Relaxed structures: I4mm Pb2ZrTiO6(110) [perovskite (100)] on Pm-3m BaZrO3(100)

1 cell of Pb2ZrTiO6(110) on 2 of BaZrO3(100), with [1-1-1] along [011]; the film is strained by +4.4% and +1.2% in the plane and −1.8% along its normal. The learned potential PET-MAD placed the film on the substrate, for up to three pairs of terminations. DFT then relaxed up to 6 Å on each side of the interface, with the rest of the substrate held and the rest of the film rigid, and the same atoms of each slab alone.

The strained slab of I4mm Pb2ZrTiO6(110) [perovskite (100)] alone (30 O, 10 Pb, 5 Ti and 5 Zr atoms), relaxed in r2SCAN+rVV10:
50
Lattice="4.1947 4.1947 0 -4.1947 4.1947 0 0 0 32" pbc="T T F"
O 0.016 1.996 7.107
O -2.176 4.18 7.114
Zr -1.976 2.191 7.196
O 2.096 4.066 7.162
O -0.116 6.273 7.18
Ti -1.968 6.42 7.278
Pb -3.99 4.369 8.671
O -2.187 6.189 9.04
O 2.029 6.202 9.13
Pb 0.26 4.484 9.182
O -0.098 2.051 11.128
Zr 2.18 2.196 11.104
Ti -1.927 2.258 11.102
O -2.11 4.078 11.105
O 1.943 4.184 11.06
O -0.009 6.139 11.057
Pb 0.262 4.502 12.951
O 1.982 6.154 12.977
Pb 0.262 0.307 13.146
O -2.207 6.149 13.124
O -0.013 1.941 15.022
Zr -2.01 2.204 15.025
O 2.035 4.08 15.022
O -2.246 4.191 15.026
O -0.093 6.217 15.028
Ti -1.94 6.434 15.025
Pb 0.262 0.308 16.899
O -2.213 6.154 16.925
Pb 0.262 4.502 17.094
O 1.988 6.149 17.072
O -0.093 2.022 18.976
Ti -1.94 2.24 18.973
Zr 2.184 2.204 18.973
O -2.159 4.08 18.97
O 1.949 4.191 18.974
O -0.012 6.136 18.97
Pb 0.307 4.461 20.827
O 1.984 6.159 20.871
Pb 0.208 0.351 20.975
O 1.942 1.947 21.008
O 1.786 4.068 22.809
O -0.082 1.789 22.863
Ti -1.935 6.396 22.948
Zr -2.08 2.263 22.952
O -2.124 4.264 23.04
O -0.096 6.382 22.971
Pb 0.228 0.542 24.766
O 1.784 2.241 24.774
Pb 0.572 4.269 24.796
O 2.18 5.836 24.888

The interface (10 Ba, 60 O, 10 Pb, 5 Ti and 15 Zr atoms), relaxed in r2SCAN+rVV10:
100
Lattice="4.1947 4.1947 0 -4.1947 4.1947 0 0 0 53.76" pbc="T T F"
O 2.089 2.092 7.439
O 2.089 6.287 7.439
Ba -4.188 4.197 7.589
Ba 0.007 4.197 7.589
Zr -2.097 2.097 9.481
O -0.001 2.091 9.507
O -2.1 4.192 9.507
O 2.095 4.192 9.507
Zr -2.097 6.291 9.481
O -0.001 6.285 9.507
O -2.098 6.291 11.631
O 2.097 6.29 11.631
Ba -4.195 4.194 11.654
Ba 0 4.194 11.654
Zr -2.097 2.097 13.721
O 0 2.097 13.721
Zr 2.097 2.097 13.721
O -2.097 4.195 13.721
O 2.097 4.195 13.721
O 0 6.292 13.721
Ba 0 0 15.818
O -2.097 2.097 15.818
O 2.097 2.097 15.818
Ba 0 4.195 15.818
Zr -2.097 2.097 17.916
O 0 2.097 17.916
Zr 2.097 2.097 17.916
O -2.097 4.195 17.916
O 2.097 4.195 17.916
O 0 6.292 17.916
Ba 0 0 20.013
O -2.097 2.097 20.013
O 2.097 2.097 20.013
Ba 0 4.195 20.013
O -2.1 4.193 22.077
O 2.1 4.194 22.071
Zr -2.089 6.285 22.106
O 0.001 6.288 22.105
Zr 2.093 6.284 22.105
O 0 2.098 22.162
Ba 0.009 4.138 24.199
O -2.047 6.323 24.206
O 2.042 6.311 24.208
Ba 0.006 8.365 24.22
O -2.066 4.224 26.012
O 2.063 4.224 26.03
Zr -2.054 6.205 26.278
Zr 2.077 6.207 26.278
O -0.002 2.174 26.506
O 0.004 6.449 26.594
O 2.11 2.329 28.405
O -2.179 2.357 28.42
Zr 0.056 2.6 28.608
Ti 0.069 6.811 28.605
O -0.027 0.185 28.738
O -0.083 4.524 28.781
Pb -1.766 4.725 30.425
O -0.22 6.55 30.481
O -0.177 2.296 30.614
Pb 2.437 4.711 30.619
O -0.186 0.314 32.522
O -2.139 2.277 32.53
O 1.944 2.379 32.55
Ti 0.112 2.558 32.527
O -0.126 4.412 32.488
Zr 0.077 6.704 32.529
O -0.153 2.283 34.417
Pb 2.321 4.827 34.391
Pb -1.873 4.826 34.586
O -0.147 6.473 34.564
O -0.1 0.209 36.462
O -2.228 2.347 36.468
O 2.047 2.265 36.463
Zr 0.049 2.528 36.465
O -0.187 4.515 36.466
Ti 0.12 6.758 36.465
Pb -1.873 4.827 38.339
O -0.153 6.478 38.365
O -0.147 2.279 38.512
Pb 2.321 4.826 38.534
O -0.187 0.32 40.414
O -2.148 2.266 40.411
O 1.967 2.346 40.416
Ti 0.12 2.564 40.413
O -0.1 4.404 40.41
Zr 0.049 6.723 40.413
O -0.152 2.289 42.312
Pb 2.367 4.785 42.268
Pb -1.927 4.87 42.416
O -0.193 6.466 42.449
O 3.845 4.392 44.249
O 1.978 2.113 44.303
O -2.231 2.511 44.412
Zr -0.02 2.587 44.392
Ti 0.125 6.721 44.388
O -0.064 4.588 44.48
Pb 2.631 4.593 46.236
Pb -1.907 5.061 46.206
O -0.351 6.76 46.214
O 0.045 1.966 46.328

The interface (10 Ba, 60 O, 10 Pb, 5 Ti and 15 Zr atoms), relaxed in r2SCAN+rVV10:
100
Lattice="4.1947 4.1947 0 -4.1947 4.1947 0 0 0 51.84" pbc="T T F"
O 2.089 2.092 6.572
O 2.089 6.287 6.572
Ba -4.188 4.197 6.722
Ba 0.007 4.197 6.722
Zr -2.097 2.097 8.613
O -0.001 2.091 8.639
O -2.1 4.192 8.639
O 2.095 4.192 8.639
Zr -2.097 6.291 8.613
O -0.001 6.285 8.639
Ba -4.195 4.194 10.787
Ba 0 4.194 10.787
O -2.098 6.291 10.764
O 2.097 6.29 10.764
Zr -2.097 2.097 12.853
O 0 2.097 12.853
Zr 2.097 2.097 12.853
O -2.097 4.195 12.853
O 2.097 4.195 12.853
O 0 6.292 12.853
Ba 0 0 14.951
O -2.097 2.097 14.951
O 2.097 2.097 14.951
Ba 0 4.195 14.951
Zr -2.097 2.097 17.048
O 0 2.097 17.048
Zr 2.097 2.097 17.048
O -2.097 4.195 17.048
O 2.097 4.195 17.048
O 0 6.292 17.048
Ba 0 0 19.145
O -2.097 2.097 19.145
O 2.097 2.097 19.145
Ba 0 4.195 19.145
Zr -2.096 2.105 21.237
O -2.072 4.194 21.197
Zr -2.092 6.29 21.24
O -0.001 6.315 21.224
O 0 2.066 21.255
O 2.07 4.194 21.272
O -2.144 2.165 23.335
Ba -4.166 4.209 23.341
Ba 0.006 4.219 23.337
O -2.076 6.201 23.344
O 2.163 4.179 25.264
Zr -2.054 2.107 25.41
O -0.005 2.143 25.38
Zr 2.105 2.164 25.417
O -0.026 6.076 25.439
O -2.27 4.169 25.483
Pb -3.793 4.391 27.549
Pb 0.019 4.624 27.483
O -2.108 6.108 27.546
O 1.888 6.116 27.48
O 0.067 1.968 29.442
O -2.265 4.099 29.433
Zr -1.923 2.098 29.473
Ti 2.2 2.247 29.467
O 2.1 4.064 29.535
O -0.127 6.114 29.472
Pb -3.811 4.348 31.346
O -2.191 6.07 31.369
Pb 0.223 4.519 31.535
O 1.912 6.193 31.514
O -0.117 2.006 33.415
Ti -1.964 2.223 33.412
Zr 2.16 2.188 33.412
O -2.184 4.064 33.409
O 1.924 4.175 33.413
O -0.037 6.12 33.409
Pb 0.237 4.486 35.286
O 1.958 6.138 35.312
Pb 0.237 0.291 35.48
O -2.231 6.133 35.459
O -0.037 1.925 37.357
Zr -2.035 2.188 37.36
O 2.011 4.064 37.357
O -2.27 4.175 37.361
O -0.117 6.201 37.363
Ti -1.964 6.418 37.36
Pb 0.237 0.292 39.234
O -2.237 6.138 39.259
Pb 0.237 4.486 39.428
O 1.964 6.133 39.407
O -0.124 2.038 41.261
Ti -1.95 2.25 41.28
Zr 2.153 2.174 41.285
O -2.128 4.064 41.265
O 1.906 4.163 41.323
O -0.037 6.119 41.309
Pb 0.245 4.457 43.186
O -2.198 6.183 43.345
O 1.991 6.19 43.25
Pb 0.164 0.174 43.736
Ti 2.216 2.218 45.107
Zr -2.011 2.192 45.184
O 2.082 4.061 45.227
O -0.13 6.274 45.23
O -0.014 2.002 45.263
O -2.195 4.181 45.269

The strained slab of I4mm Pb2ZrTiO6(110) [perovskite (100)] alone (30 O, 10 Pb, 5 Ti and 5 Zr atoms), relaxed in r2SCAN+rVV10:
50
Lattice="4.1947 4.1947 0 -4.1947 4.1947 0 0 0 32" pbc="T T F"
O 1.643 6.347 7.124
Pb -3.641 4.37 7.238
Pb 0.084 4.727 7.223
O -1.952 5.93 7.23
O 0.086 2.044 8.958
Zr -1.915 2.076 9.049
O 2.179 4.069 9.024
Ti 2.189 2.222 9.051
O -2.381 4.081 9.143
O -0.124 5.964 9.195
Pb -3.811 4.329 11.04
O -2.23 6.09 10.992
O 1.941 6.174 11.126
Pb 0.224 4.509 11.169
O -0.11 2.003 13.032
Ti -1.957 2.22 13.029
Zr 2.167 2.184 13.029
O -2.177 4.06 13.026
O 1.931 4.171 13.03
O -0.03 6.116 13.026
Pb 0.244 4.482 14.903
O 1.964 6.134 14.928
Pb 0.244 0.288 15.098
O -2.224 6.129 15.076
O -0.03 1.921 16.974
Zr -2.028 2.184 16.977
O 2.018 4.06 16.974
O -2.264 4.171 16.978
O -0.11 6.197 16.98
Ti -1.957 6.414 16.977
Pb 0.244 0.288 18.851
O -2.23 6.134 18.877
Pb 0.244 4.482 19.046
O 1.97 6.129 19.024
O -0.117 2.034 20.878
Ti -1.943 2.246 20.897
Zr 2.16 2.17 20.902
O -2.121 4.061 20.882
O 1.913 4.159 20.94
O -0.03 6.115 20.927
Pb 0.251 4.453 22.803
O 1.998 6.186 22.867
O -2.192 6.179 22.962
Pb -4.024 4.365 23.353
Ti -1.972 6.409 24.724
Zr -2.004 2.188 24.801
O 2.089 4.057 24.844
O -0.123 6.27 24.847
O -0.007 1.998 24.88
O -2.188 4.178 24.886
